Computed properties of V2CSe2 (R-3m)

V2CSe2 was modelled from Nb2CSe2 (R-3m; itself a constructed crystal) by replacing Nb by V.

How was it computed?
Our DFT code relaxed the cell in r2SCAN+D3(BJ), with our DFT code's soft PAW datasets, plane waves to 500 eV, Gaussian smearing of 0.1 eV. A copy was also relaxed with the hybrid HSE06+D3(BJ) (our DFT code) and rVV10 (our DFT code).

Computing times, on virtual CPUs of a shared AMD EPYC server
Method | k-points | One run
r2SCAN+D3(BJ) (our DFT code) | 13×13×13 | 64 s on 1 CPU
rVV10 (our DFT code) | 13×13×13 | 52 s on 1 CPU
HSE12s (our DFT code) | 11×11×11 | 33 s on 12 CPUs
HSE06+D3(BJ) (our DFT code) | 11×11×11 | 34 s on 8 CPUs
RPA@r2SCAN (VASP) | n/a | not given
PBEsol+DMFT (w2dynamics) | 12×12×12 | not given
One run is the wall time to compute the 5-atom cell from scratch, at fixed geometry with those k-points, plus any analysis of its bands, orbitals and charges, which differs between methods. The RPA's time for a cell covers about twenty starts of its program, on the primitive cell and several k-meshes, which count as one run. DMFT's k-points and times are for primitive cells, which can have fewer atoms, and one run covers its bands and all the iterations of its loop.

The formation energy's elemental references include diamond-cubic C. HSE06+D3(BJ) (our DFT code): In tests on layered crystals, this functional made a layer's own lattice about 1% too small, and put the layers about 3% too close. HSE06+D3(BJ) tends to make a metal's bands too wide and its moments too large, so a GGA is often nearer to measurement. The density of states is a broadened average over interpolated bands, and can be 20% or more from the value at the Fermi level itself.

Where are the atoms?
The crystal is trigonal (R-3m). Its primitive cell in extended XYZ format, in Å:
5
Lattice="-1.5549 2.6932 0 1.5549 2.6932 0 -1.5549 -0.8977 -8.9097" pbc="T T T"
C 0 0 0
Se 0 1.795 -2.764
Se -1.555 2.693 -6.146
V -1.555 0.898 -7.858
V 0 3.591 -1.052

What is known of its stability?
At 0 K, r2SCAN+D3(BJ) finds no imaginary vibration at the zone centre. The RPA's numerical error is about 5 meV per atom in a crystal with a clear gap and 15 in one without, or at times three times that, so it doesn't resolve smaller differences. In RPA@r2SCAN (VASP), at the r2SCAN+D3(BJ) geometry, this crystal's formation energy from the elements is −0.699 eV/atom.

What does the calculation predict?
Property | Method and value
Formation energy (eV/atom) | r2SCAN+D3(BJ) gives −0.759, HSE06+D3(BJ) gives −0.757, rVV10 gives −0.600
Volume per atom (Å³) | r2SCAN+D3(BJ) gives 14.92, HSE06+D3(BJ) gives 13.85, rVV10 gives 15.59
Bulk modulus (GPa) | rVV10 gives 67
Density of states at E_F (states/eV per atom) | r2SCAN+D3(BJ) gives 0.27, HSE06+D3(BJ) gives 0.22, rVV10 gives 0.31
Shear modulus (GPa) | rVV10 gives 30

It has no band gap in r2SCAN+D3(BJ), and the states at the Fermi level are mainly V d and Se p. It has none in HSE12s or HSE06+D3(BJ) either. Dynamical mean-field theory (PBEsol+DMFT in w2dynamics; U = 4.9 eV and J = 0.64 eV on V d; a static U of 3 eV on Se p) describes the paramagnet at 600 K. Such results depend on U and J, and some true Mott insulators stay metals. The paramagnet is a Fermi liquid. It has a mass enhancement of 1.2 and no large unscreened d moment.